Relaxed structures from a DFT study of Hf(MeCp)2Me(OMe) adsorbed on TiN(111), with a full layer of O in the places of the next N

They can include metastable forms and reference structures, such as a clean host or a free molecule. Learned potentials proposed many of the starting structures, and made any amorphous part.

A slab (C14H20HfN57O39Ti76), relaxed in vdW-DF2 with the first 76 atoms held:
207
Lattice="13.3432 0 0 -6.6716 11.5556 0 0 0 33.8184" pbc="T T F"
O 1.756 0.203 5.124
O 7.023 0.811 5.124
O 12.289 1.419 5.124
O 4.214 2.027 5.124
O 9.48 2.636 5.124
O 1.405 3.243 5.124
O 6.671 3.852 5.124
O -1.405 4.46 5.124
O 3.862 5.069 5.124
O 9.13 5.676 5.124
O 1.054 6.285 5.124
O 6.321 6.893 5.124
O -1.756 7.5 5.124
O 3.511 8.109 5.124
O -4.564 8.717 5.124
O 0.702 9.326 5.124
O 5.97 9.933 5.124
O -2.107 10.542 5.124
O 3.16 11.15 5.124
Ti 3.511 0.406 6.098
Ti 8.778 1.014 6.098
Ti 0.702 1.622 6.098
Ti 5.97 2.23 6.098
Ti 11.236 2.838 6.098
Ti 3.16 3.446 6.098
Ti 8.427 4.055 6.098
Ti 0.351 4.663 6.098
Ti 5.618 5.271 6.098
Ti -2.457 5.879 6.098
Ti 2.809 6.487 6.098
Ti 8.076 7.096 6.098
Ti 0 7.703 6.098
Ti 5.267 8.312 6.098
Ti -2.809 8.92 6.098
Ti 2.458 9.529 6.098
Ti -5.618 10.136 6.098
Ti -0.352 10.745 6.098
Ti 4.916 11.353 6.098
N 0 0 7.348
N 5.268 0.609 7.348
N 10.534 1.216 7.348
N 2.458 1.824 7.348
N 7.725 2.433 7.348
N -0.352 3.041 7.348
N 4.916 3.649 7.348
N 10.183 4.257 7.348
N 2.107 4.866 7.348
N 7.373 5.473 7.348
N -0.702 6.082 7.348
N 4.564 6.69 7.348
N -3.511 7.299 7.348
N 1.756 7.906 7.348
N 7.023 8.515 7.348
N -1.054 9.123 7.348
N 4.214 9.73 7.348
N -3.862 10.339 7.348
N 1.405 10.947 7.348
Ti 1.756 0.203 8.597
Ti 7.023 0.811 8.597
Ti 12.289 1.419 8.597
Ti 4.214 2.027 8.597
Ti 9.48 2.636 8.597
Ti 1.405 3.243 8.597
Ti 6.671 3.852 8.597
Ti -1.405 4.46 8.597
Ti 3.862 5.069 8.597
Ti 9.13 5.676 8.597
Ti 1.054 6.285 8.597
Ti 6.321 6.893 8.597
Ti -1.756 7.5 8.597
Ti 3.511 8.109 8.597
Ti -4.564 8.717 8.597
Ti 0.702 9.326 8.597
Ti 5.97 9.933 8.597
Ti -2.107 10.542 8.597
Ti 3.16 11.15 8.597
N 3.503 0.409 9.847
N 8.758 1.01 9.836
N 0.701 1.622 9.842
N 5.967 2.232 9.844
N 11.243 2.841 9.849
N 0.353 4.654 9.848
N -2.458 5.877 9.846
N 2.816 6.507 9.837
N 5.267 8.312 9.844
N -2.796 8.903 9.835
N 2.467 9.53 9.85
N -5.623 10.142 9.848
N 4.923 11.36 9.846
N 3.157 3.441 9.85
N 8.432 4.052 9.851
N 5.611 5.267 9.851
N 8.076 7.103 9.851
N -0.002 7.695 9.852
N -0.357 10.752 9.851
Ti 10.484 1.218 11.045
Ti 7.372 5.477 11.047
Ti -3.835 10.296 11.041
Ti 5.232 0.626 11.088
Ti 2.401 1.817 11.148
Ti 7.707 2.431 11.089
Ti 4.902 3.634 11.104
Ti 10.199 4.255 11.104
Ti 2.127 4.913 11.052
Ti -0.697 6.044 11.089
Ti 4.57 6.705 11.093
Ti -3.501 7.286 11.094
Ti 1.748 7.918 11.091
Ti 7.014 8.533 11.099
Ti -1.043 9.126 11.083
Ti 4.246 9.756 11.085
Ti 1.401 10.933 11.085
Ti 0.02 0.052 11.151
Ti -0.315 2.997 11.151
N 1.794 0.149 12.293
N 12.226 1.413 12.297
N 9.478 2.621 12.346
N 1.431 3.303 12.299
N -4.552 8.722 12.344
N 5.967 9.927 12.348
N -2.115 10.528 12.345
N 3.155 11.159 12.345
N 7.008 0.812 12.35
N 4.22 2.025 12.352
N 6.668 3.855 12.351
N -1.408 4.465 12.355
N 3.85 5.078 12.353
N 9.128 5.672 12.352
N 1.069 6.28 12.354
N 6.324 6.892 12.353
N -1.751 7.489 12.352
N 3.519 8.121 12.352
N 0.703 9.325 12.356
Ti 3.465 0.406 13.522
Ti 11.278 2.806 13.532
Ti 3.114 3.421 13.528
Ti 0.368 4.616 13.538
Ti -5.611 10.174 13.516
Ti 4.943 11.384 13.519
Ti 8.435 4.063 13.61
Ti 5.624 5.255 13.62
Ti 8.058 7.087 13.615
Ti -0.002 7.701 13.61
Ti 2.466 9.514 13.629
Ti -0.336 10.739 13.614
Ti 8.828 1.022 13.68
Ti 5.933 2.207 13.729
Ti -2.426 5.851 13.723
Ti 2.791 6.426 13.701
Ti 5.276 8.344 13.701
Ti -2.835 8.954 13.695
O 5.267 0.608 14.567
O 10.535 1.219 14.575
O 7.712 2.421 14.563
O 4.924 3.641 14.563
O 10.181 4.263 14.563
O 2.107 4.854 14.599
O 7.372 5.473 14.566
O -0.707 6.08 14.57
O 4.562 6.701 14.568
O -3.501 7.298 14.564
O 1.768 7.898 14.567
O 7.02 8.513 14.567
O -1.07 9.122 14.565
O 4.218 9.729 14.574
O -3.865 10.337 14.578
O 1.411 10.959 14.562
O 0.004 0.001 14.739
O 2.44 1.812 14.709
O -0.345 3.02 14.726
Ti 0.702 1.607 15.298
H -5.036 9.776 16.544
H 11.137 0.739 16.573
H 3.418 0.558 16.893
H 1.632 3.528 16.879
O 0.788 1.626 17.287
H 4.649 9.753 17.381
H -2.155 10.863 17.429
C 11.21 0.41 17.597
C -5.013 9.898 17.614
C 1.433 2.891 17.743
H 11.405 3.189 17.783
C -2.956 11.529 17.764
C 4.63 10.615 18.03
H 2.372 2.65 18.237
H 6.742 8.49 18.288
C -4.095 10.724 18.343
H 0.755 3.404 18.421
H 4.137 0.652 18.51
C 7.506 9.207 18.543
Hf 0.158 0.095 18.742
C 11.166 1.263 18.737
C 10.993 2.762 18.701
H 9.93 3.022 18.723
C 4.642 10.622 19.459
H -1.877 3.248 19.557
C -4.392 10.554 19.723
C 11.23 0.423 19.89
C -5.472 9.629 19.853
H 4.681 9.754 20.098
C 0.672 1.411 20.547
H 1.72 1.73 20.518
H -3.878 11.039 20.538
H 0.049 2.311 20.593
H 7.438 9.286 20.78
H 11.215 0.759 20.915
H 0.533 0.88 21.496
